Relaxed structures: I41/a CaZnF4(001) on Fd-3m La2Sn2O7(100)

2 cells of CaZnF4(001) on 1 of La2Sn2O7(100), with [110] along [011]; the film is strained by +2.1% and +2.1% in the plane and −1.4% along its normal. The learned potential PET-MAD placed the film on the substrate, for up to three pairs of terminations. DFT then relaxed up to 6 Å on each side of the interface, with the rest of the substrate held and the rest of the film rigid, and the same atoms of each slab alone.

The interface (14 Ca, 56 F, 14 La, 49 O, 14 Sn and 14 Zn atoms), relaxed in r2SCAN+rVV10:
161
Lattice="7.5693 0 0 0 7.5693 0 0 0 53.76" pbc="T T F"
O 2.371 5.312 7.043
La 0.355 5.143 8.258
Sn 3.703 5.51 8.427
O 5.357 4.564 9.009
O 4.165 7.289 9.114
O 0.045 7.038 9.287
O 2.5 2.347 9.622
O 2.227 5.332 9.75
O 0.009 3.722 10.116
La 2.046 0.318 10.416
La 5.886 7.566 10.746
Sn 5.741 3.844 10.923
Sn 1.935 3.702 10.953
O 3.889 3.81 11.746
O 3.84 0.027 12.035
O 6.057 2.164 12.004
O 6.036 5.465 12.048
O 1.599 2.163 12.236
O 1.573 5.165 12.318
O 0.005 0 12.649
La 3.709 5.725 13.433
La 3.775 1.84 13.485
Sn 0.015 1.865 13.504
Sn 0.011 5.699 13.499
O 0 3.785 14.339
O 1.554 1.554 14.817
O 6.015 1.554 14.817
O 3.785 3.785 14.817
O 1.554 6.015 14.817
O 6.015 6.015 14.817
O 3.785 0 15.295
Sn 1.892 0 16.155
Sn 5.677 0 16.155
La 1.892 3.785 16.155
La 5.677 3.785 16.155
O 0 0 17.015
O 2.23 1.554 17.493
O 5.339 1.554 17.493
O 0 3.785 17.493
O 2.23 6.015 17.493
O 5.339 6.015 17.493
O 3.785 3.785 17.971
La 0 1.892 18.831
Sn 3.785 1.892 18.831
La 0 5.677 18.831
Sn 3.785 5.677 18.831
O 3.785 0 19.691
O 0 0 20.169
O 2.23 2.23 20.169
O 5.339 2.23 20.169
O 2.23 5.339 20.169
O 5.339 5.339 20.169
O 0 3.785 20.647
La 1.94 0.044 21.496
La 5.631 0.082 21.536
Sn 1.919 3.769 21.478
Sn 5.652 3.763 21.499
O 3.778 3.779 22.333
O 1.589 2.208 22.765
O 6.118 2.221 22.778
O 1.629 5.341 22.92
O 5.886 5.347 22.883
O 3.768 7.561 22.93
O 7.541 7.509 23.232
Sn 7.52 5.63 23.977
Sn 0.077 1.857 24.104
La 3.762 5.532 24.188
La 3.527 1.784 24.549
O 0.061 3.812 24.814
O 1.496 1.335 25.388
O 6.117 1.561 25.503
O 4.278 3.817 25.593
O 6.847 6.032 25.842
O 4.044 7.252 25.863
Sn 5.809 7.511 26.64
La 6.189 3.682 26.697
F 5.502 5.874 28.052
O 6.018 1.08 28.259
F 4.522 3.372 28.651
F 0.234 3.568 28.706
F 0.906 6.846 28.726
Ca 0.466 1.331 29.54
Zn 4.638 1.588 29.473
Zn 0.577 5.233 29.629
Ca 4.393 5.197 29.817
F 2.851 1.642 30.199
F 2.267 4.875 30.531
F 6.51 5.493 30.631
F 6.046 1.298 30.88
F 0.457 2.938 31.334
F 4.144 6.84 31.327
F 4.638 3.583 31.415
F 0.829 7.422 31.378
Zn 6.339 3.136 32.3
Ca 2.516 3.197 32.269
Zn 2.466 7.002 32.303
Ca 6.288 7.046 32.356
F 2.844 1.102 33.204
F 6.611 4.835 33.25
F 2.193 5.336 33.233
F 6.039 1.571 33.41
F 0.919 2.954 34.035
F 4.077 3.438 34.04
F 4.703 6.738 34.035
F 0.292 7.222 34.04
Zn 0.61 1.305 35.006
Ca 4.393 1.303 35.004
Ca 0.608 5.088 35.004
Zn 4.394 5.089 35.006
F 2.26 0.981 35.969
F 6.528 1.611 35.974
F 6.045 4.766 35.969
F 2.744 5.396 35.974
F 4.149 2.876 36.73
F 0.851 3.5 36.724
F 0.364 6.661 36.73
F 4.636 7.285 36.724
Zn 2.5 3.195 37.698
Ca 6.285 3.194 37.696
Ca 2.5 6.978 37.696
Zn 6.285 6.98 37.698
F 6.594 1.06 38.666
F 2.186 1.542 38.662
F 2.809 4.845 38.666
F 5.971 5.326 38.662
F 4.703 2.954 39.418
F 0.292 3.438 39.423
F 0.919 6.738 39.418
F 4.077 7.222 39.423
Ca 0.608 1.303 40.387
Zn 4.394 1.305 40.388
Zn 0.61 5.089 40.388
Ca 4.393 5.088 40.387
F 6.045 0.981 41.352
F 2.744 1.611 41.356
F 2.26 4.766 41.352
F 6.528 5.396 41.356
F 0.387 2.855 42.15
F 4.614 3.521 42.142
F 4.172 6.64 42.15
F 0.83 7.305 42.142
Ca 2.502 3.192 43.118
Zn 6.285 3.192 43.063
Zn 2.5 6.977 43.063
Ca 6.286 6.976 43.118
F 2.863 1.065 43.978
F 5.916 1.533 43.974
F 6.648 4.85 43.978
F 2.131 5.318 43.974
F 0.904 2.967 44.923
F 4.092 3.42 44.925
F 4.689 6.752 44.923
F 0.307 7.205 44.925
Ca 4.393 1.301 45.72
Ca 0.608 5.085 45.72
Zn 0.609 1.301 45.923
Zn 4.394 5.086 45.923
F 2.341 1.167 46.693
F 6.447 1.437 46.69
F 6.126 4.951 46.693
F 2.662 5.221 46.69

The strained slab of I41/a CaZnF4(001) alone (14 Ca, 56 F and 14 Zn atoms), relaxed in r2SCAN+rVV10:
84
Lattice="7.5693 0 0 0 7.5693 0 0 0 32" pbc="T T F"
F 4.513 3.039 7.008
F 0.461 3.355 7.004
F 0.727 6.822 7.008
F 4.244 7.141 7.005
Zn 4.381 1.304 7.77
Zn 0.596 5.087 7.77
Ca 0.597 1.304 7.976
Ca 4.381 5.09 7.976
F 6.047 1.004 8.767
F 2.717 1.609 8.769
F 2.262 4.79 8.768
F 6.502 5.393 8.769
F 0.362 2.834 9.715
F 4.614 3.561 9.716
F 4.147 6.619 9.715
F 0.831 7.347 9.717
Ca 2.489 3.195 10.576
Zn 6.273 3.196 10.63
Zn 2.489 6.98 10.631
Ca 6.274 6.981 10.576
F 2.824 1.082 11.548
F 5.943 1.524 11.55
F 6.609 4.867 11.548
F 2.158 5.308 11.549
F 0.91 2.952 12.338
F 4.068 3.436 12.343
F 4.695 6.737 12.338
F 0.284 7.221 12.343
Zn 0.602 1.303 13.309
Ca 4.384 1.302 13.307
Ca 0.6 5.086 13.307
Zn 4.386 5.088 13.309
F 2.252 0.98 14.272
F 6.52 1.61 14.277
F 6.036 4.764 14.272
F 2.736 5.394 14.277
F 4.141 2.875 15.033
F 0.843 3.499 15.027
F 0.356 6.659 15.033
F 4.628 7.283 15.027
Zn 2.492 3.193 16.001
Ca 6.277 3.192 15.998
Ca 2.492 6.977 15.998
Zn 6.276 6.978 16.001
F 6.586 1.059 16.969
F 2.178 1.54 16.965
F 2.801 4.843 16.969
F 5.963 5.325 16.965
F 4.695 2.952 17.721
F 0.284 3.436 17.726
F 0.91 6.737 17.721
F 4.068 7.221 17.726
Ca 0.6 1.302 18.69
Zn 4.386 1.303 18.691
Zn 0.602 5.088 18.691
Ca 4.384 5.086 18.69
F 6.036 0.98 19.655
F 2.736 1.61 19.659
F 2.252 4.764 19.655
F 6.52 5.394 19.659
F 4.606 3.519 20.445
F 0.822 7.304 20.445
F 0.379 2.854 20.453
F 4.163 6.638 20.453
Ca 2.493 3.19 21.421
Zn 6.277 3.191 21.366
Zn 2.492 6.975 21.366
Ca 6.278 6.975 21.421
F 2.855 1.064 22.281
F 5.908 1.532 22.277
F 6.64 4.849 22.281
F 2.123 5.316 22.277
F 0.896 2.966 23.226
F 4.084 3.419 23.228
F 4.68 6.75 23.226
F 0.299 7.203 23.228
Ca 4.385 1.299 24.023
Ca 0.6 5.084 24.023
Zn 0.601 1.3 24.226
Zn 4.386 5.084 24.226
F 2.333 1.165 24.996
F 6.439 1.435 24.993
F 6.118 4.95 24.996
F 2.654 5.22 24.993

The interface (14 Ca, 56 F, 14 La, 49 O, 14 Sn and 14 Zn atoms), relaxed in r2SCAN+rVV10:
161
Lattice="7.5693 0 0 0 7.5693 0 0 0 53.76" pbc="T T F"
O 2.099 5.888 7.119
O 5.457 5.877 7.11
La 7.564 5.438 7.957
Sn 3.781 5.92 8.128
O 3.782 0.034 9.31
O 7.566 7.157 9.463
O 2.341 5.162 9.599
O 5.231 5.166 9.599
O 0 3.719 10.051
La 1.871 7.433 10.683
La 5.694 7.432 10.684
Sn 1.823 3.87 10.99
Sn 5.745 3.87 10.988
O 3.784 3.662 11.718
O 1.549 2.185 12.079
O 6.021 2.187 12.079
O 3.783 7.54 12.189
O 1.559 5.381 12.274
O 6.011 5.38 12.273
O 7.566 0.009 12.705
Sn 0 1.873 13.512
La 3.784 1.853 13.487
La 3.785 5.713 13.546
Sn 0 5.726 13.579
O 0 3.785 14.388
O 1.554 1.554 14.866
O 6.015 1.554 14.866
O 3.785 3.785 14.866
O 1.554 6.015 14.866
O 6.015 6.015 14.866
O 3.785 0 15.344
Sn 1.892 0 16.204
Sn 5.677 0 16.204
La 1.892 3.785 16.204
La 5.677 3.785 16.204
O 0 0 17.064
O 2.23 1.554 17.542
O 5.339 1.554 17.542
O 0 3.785 17.542
O 2.23 6.015 17.542
O 5.339 6.015 17.542
O 3.785 3.785 18.02
La 0 1.892 18.88
Sn 3.785 1.892 18.88
La 0 5.677 18.88
Sn 3.785 5.677 18.88
O 3.785 0 19.741
O 0 0 20.218
O 2.23 2.23 20.218
O 5.339 2.23 20.218
O 2.23 5.339 20.218
O 5.339 5.339 20.218
O 0 3.785 20.697
La 5.633 0 21.52
Sn 5.635 3.785 21.513
La 1.935 0 21.592
Sn 1.923 3.785 21.573
O 3.787 3.784 22.371
O 5.987 2.22 22.826
O 5.985 5.349 22.828
O 3.816 7.566 22.884
O 1.615 2.217 22.985
O 1.616 5.352 22.985
O 0.13 0 23.378
Sn 7.508 1.951 24.094
Sn 7.51 5.619 24.092
La 3.936 1.894 24.391
La 3.937 5.678 24.401
O 0.102 3.785 24.948
O 4.2 3.782 25.533
O 6.29 1.488 25.569
O 6.304 6.083 25.578
O 4.009 0.004 25.76
Sn 5.661 0.004 27.011
La 6.015 3.789 27.025
O 5.794 1.654 28.139
O 5.771 5.919 28.127
F 0.289 0.033 28.152
F 3.754 7.541 28.472
F 0.273 3.654 28.583
F 4.03 3.917 28.573
Zn 7.5 1.677 29.321
Zn 4.155 5.801 29.382
Ca 3.979 1.907 29.647
Ca 0.136 5.75 29.614
F 1.706 1.589 30.193
F 2.378 5.961 30.274
F 6.137 2.242 30.643
F 5.606 5.445 30.691
F 7.488 7.396 31.177
F 4.205 0.301 31.271
F 3.709 3.409 31.337
F 0.423 4.29 31.344
Ca 2.072 0.03 32.144
Zn 2.063 3.837 32.222
Zn 5.858 0.024 32.267
Ca 5.869 3.814 32.266
F 1.728 2.135 33.097
F 2.429 5.511 33.128
F 6.151 1.661 33.244
F 5.613 5.969 33.267
F 3.663 0.272 33.948
F 4.289 3.572 33.943
F 7.447 4.056 33.948
F 0.505 7.357 33.943
Ca 0.194 1.922 34.912
Zn 3.981 1.923 34.913
Zn 0.196 5.708 34.913
Ca 3.979 5.706 34.912
F 5.631 1.6 35.877
F 2.33 2.23 35.881
F 1.846 5.385 35.877
F 6.114 6.014 35.881
F 0.437 0.334 36.631
F 7.52 3.495 36.638
F 4.222 4.119 36.631
F 3.735 7.28 36.638
Zn 2.086 0.029 37.606
Ca 5.871 0.028 37.603
Ca 2.086 3.812 37.603
Zn 5.871 3.814 37.606
F 2.395 1.679 38.574
F 5.557 2.16 38.57
F 6.18 5.464 38.574
F 1.772 5.945 38.57
F 7.447 0.272 39.33
F 0.505 3.572 39.326
F 3.663 4.056 39.33
F 4.289 7.357 39.326
Zn 0.196 1.923 40.296
Ca 3.979 1.922 40.295
Ca 0.194 5.706 40.295
Zn 3.981 5.708 40.296
F 1.846 1.6 41.26
F 6.114 2.23 41.264
F 5.631 5.385 41.26
F 2.33 6.014 41.264
F 4.201 0.355 42.05
F 0.416 4.14 42.05
F 3.758 3.474 42.057
F 7.542 7.258 42.057
Ca 2.088 0.026 43.026
Zn 5.871 0.026 42.971
Zn 2.086 3.811 42.971
Ca 5.872 3.811 43.026
F 6.234 1.684 43.886
F 1.717 2.152 43.882
F 2.45 5.469 43.886
F 5.502 5.937 43.882
F 3.678 0.255 44.833
F 4.275 3.586 44.831
F 7.463 4.039 44.833
F 0.49 7.371 44.831
Ca 0.194 1.92 45.627
Ca 3.979 5.704 45.627
Zn 3.98 1.92 45.831
Zn 0.195 5.705 45.831
F 5.712 1.786 46.6
F 2.248 2.055 46.597
F 1.927 5.57 46.6
F 6.033 5.84 46.597

The interface (14 Ca, 56 F, 14 La, 49 O, 14 Sn and 14 Zn atoms), relaxed in r2SCAN+rVV10:
161
Lattice="7.5693 0 0 0 7.5693 0 0 0 51.2" pbc="T T F"
Sn 3.788 1.858 6.552
La 7.564 5.153 6.581
O 3.788 7.557 7.113
O 7.568 7.235 7.343
O 2.194 2.33 7.591
O 5.38 2.328 7.596
O 1.998 5.298 7.636
O 5.567 5.295 7.636
O 0 3.703 8.381
La 1.86 7.494 8.678
La 5.706 7.495 8.684
Sn 1.9 3.805 9.022
Sn 5.671 3.805 9.025
O 3.785 3.799 9.827
O 3.782 7.556 10.147
O 1.6 2.229 10.316
O 5.968 2.231 10.317
O 1.589 5.351 10.347
O 5.979 5.352 10.344
O 7.565 0.002 10.705
La 3.782 1.855 11.542
Sn -0.001 1.875 11.578
Sn 0 5.702 11.6
La 3.783 5.716 11.566
O 0 3.785 12.463
O 1.554 1.554 12.941
O 6.015 1.554 12.941
O 3.785 3.785 12.941
O 1.554 6.015 12.941
O 6.015 6.015 12.941
O 3.785 0 13.419
Sn 1.892 0 14.279
Sn 5.677 0 14.279
La 1.892 3.785 14.279
La 5.677 3.785 14.279
O 0 0 15.139
O 2.23 1.554 15.617
O 5.339 1.554 15.617
O 0 3.785 15.617
O 2.23 6.015 15.617
O 5.339 6.015 15.617
O 3.785 3.785 16.095
La 0 1.892 16.955
Sn 3.785 1.892 16.955
La 0 5.677 16.955
Sn 3.785 5.677 16.955
O 3.785 0 17.815
O 0 0 18.293
O 2.23 2.23 18.293
O 5.339 2.23 18.293
O 2.23 5.339 18.293
O 5.339 5.339 18.293
O 0 3.785 18.771
La 5.647 0.013 19.634
Sn 1.886 3.783 19.629
Sn 5.674 3.785 19.599
La 1.919 0.007 19.659
O 3.784 3.785 20.539
O 5.997 2.216 20.889
O 1.579 5.366 20.939
O 5.999 5.359 20.891
O 1.568 2.209 20.955
O 3.796 0.02 21.129
O 0.001 0.003 21.419
Sn 7.537 1.895 22.232
Sn 7.556 5.672 22.213
La 3.86 5.572 22.338
La 3.824 2.019 22.379
O 0.08 3.788 22.913
O 5.977 1.737 23.561
O 6.056 5.875 23.592
O 1.606 6.074 23.584
O 1.513 1.497 23.671
O 4.037 3.823 23.811
La 6.077 3.8 24.669
Sn 1.363 7.518 24.816
F 7.407 0.348 26.063
O 2.725 0.088 26.212
F 1.011 5.457 26.426
F 5.076 2.279 26.703
F 5.365 5.288 26.731
Zn 3.337 1.549 27.23
Ca 3.184 5.664 27.415
Zn 7.079 5.541 27.583
Ca 6.868 1.602 27.79
F 2.743 3.228 28.053
F 7.311 3.752 28.375
F 3.641 0.076 28.607
F 6.659 7.081 28.63
F 1.556 5.708 29.179
F 1.033 1.383 29.258
F 4.576 5.182 29.33
F 5.446 1.9 29.45
Ca 1.373 3.534 30.12
Zn 5.103 3.604 30.266
Zn 1.324 7.316 30.265
Ca 5.066 7.296 30.293
F 3.42 3.174 31.134
F 6.811 3.894 31.12
F 7.249 6.997 31.228
F 2.952 7.564 31.255
F 5.355 1.298 31.963
F 1.086 1.924 31.958
F 1.57 5.082 31.963
F 4.871 5.709 31.958
Ca 3.22 1.614 32.927
Zn 7.006 1.616 32.928
Zn 3.222 5.4 32.928
Ca 7.005 5.399 32.927
F 6.683 3.266 33.892
F 3.528 3.75 33.896
F 2.898 7.05 33.892
F 7.313 7.534 33.896
F 1.633 1.857 34.646
F 5.417 5.642 34.646
F 4.793 1.37 34.653
F 1.009 5.155 34.653
Zn 1.327 3.506 35.62
Ca 5.111 3.506 35.618
Ca 1.326 7.291 35.618
Zn 5.112 7.29 35.62
F 6.762 0.031 36.588
F 7.243 3.192 36.585
F 2.977 3.815 36.588
F 3.459 6.977 36.585
F 1.57 1.298 37.345
F 4.871 1.924 37.34
F 5.355 5.082 37.345
F 1.086 5.709 37.34
Zn 3.222 1.616 38.311
Ca 7.005 1.614 38.309
Ca 3.22 5.399 38.309
Zn 7.006 5.4 38.311
F 2.898 3.266 39.274
F 7.313 3.75 39.279
F 6.683 7.05 39.274
F 3.528 7.534 39.279
F 0.987 1.393 40.072
F 5.438 1.836 40.065
F 4.772 5.178 40.072
F 1.653 5.62 40.065
Ca 1.324 3.508 41.041
Zn 5.109 3.506 40.986
Zn 1.325 7.291 40.986
Ca 5.109 7.292 41.041
F 2.982 0.085 41.901
F 3.45 3.137 41.897
F 6.767 3.869 41.901
F 7.235 6.922 41.897
F 5.337 1.313 42.848
F 1.1 1.91 42.845
F 1.553 5.098 42.848
F 4.884 5.694 42.845
Ca 3.218 1.614 43.642
Ca 7.002 5.399 43.642
Zn 7.003 1.615 43.846
Zn 3.218 5.4 43.846
F 6.868 3.347 44.615
F 3.354 3.668 44.612
F 3.084 7.132 44.615
F 7.138 7.453 44.612

The slab of Fd-3m La2Sn2O7(100) alone (14 La, 49 O and 14 Sn atoms), relaxed in r2SCAN+rVV10:
77
Lattice="7.5693 0 0 0 7.5693 0 0 0 32" pbc="T T F"
Sn 3.788 1.858 6.957
La 7.564 5.153 6.986
O 3.788 7.557 7.518
O 7.568 7.235 7.748
O 2.194 2.33 7.996
O 5.38 2.328 8.001
O 1.998 5.298 8.041
O 5.567 5.295 8.041
O 0 3.703 8.786
La 1.86 7.494 9.083
La 5.706 7.495 9.089
Sn 1.9 3.805 9.427
Sn 5.671 3.805 9.43
O 3.785 3.799 10.232
O 3.782 7.556 10.552
O 1.6 2.229 10.721
O 5.968 2.231 10.722
O 5.979 5.352 10.749
O 1.589 5.351 10.752
O 7.565 0.002 11.11
La 3.782 1.855 11.947
Sn -0.001 1.875 11.983
Sn 0 5.702 12.005
La 3.783 5.716 11.971
O 0 3.785 12.868
O 1.554 1.554 13.346
O 6.015 1.554 13.346
O 3.785 3.785 13.346
O 1.554 6.015 13.346
O 6.015 6.015 13.346
O 3.785 0 13.824
Sn 1.892 0 14.684
Sn 5.677 0 14.684
La 1.892 3.785 14.684
La 5.677 3.785 14.684
O 0 0 15.544
O 2.23 1.554 16.022
O 5.339 1.554 16.022
O 0 3.785 16.022
O 2.23 6.015 16.022
O 5.339 6.015 16.022
O 3.785 3.785 16.5
La 0 1.892 17.36
Sn 3.785 1.892 17.36
La 0 5.677 17.36
Sn 3.785 5.677 17.36
O 3.785 0 18.22
O 0 0 18.698
O 2.23 2.23 18.698
O 5.339 2.23 18.698
O 2.23 5.339 18.698
O 5.339 5.339 18.698
O 0 3.785 19.177
La 5.554 0 19.917
Sn 5.682 3.784 20.015
La 1.932 0.001 20.08
Sn 1.911 3.785 20.058
O 3.824 3.784 20.914
O 6.061 2.099 21.241
O 6.061 5.47 21.24
O 3.807 0 21.386
O 1.551 2.209 21.388
O 1.551 5.361 21.388
O 0.568 0 22.483
Sn 7.512 1.941 22.653
Sn 7.512 5.63 22.652
La 3.895 1.936 22.871
La 3.894 5.632 22.868
O 7.487 3.785 23.222
O 5.965 1.748 23.971
O 5.963 5.823 23.968
O 4.118 3.785 24.246
O 3.402 7.568 24.212
Sn 1.493 0 24.492
O 1.123 1.873 24.496
O 1.117 5.698 24.5
La 6.151 3.786 25.076
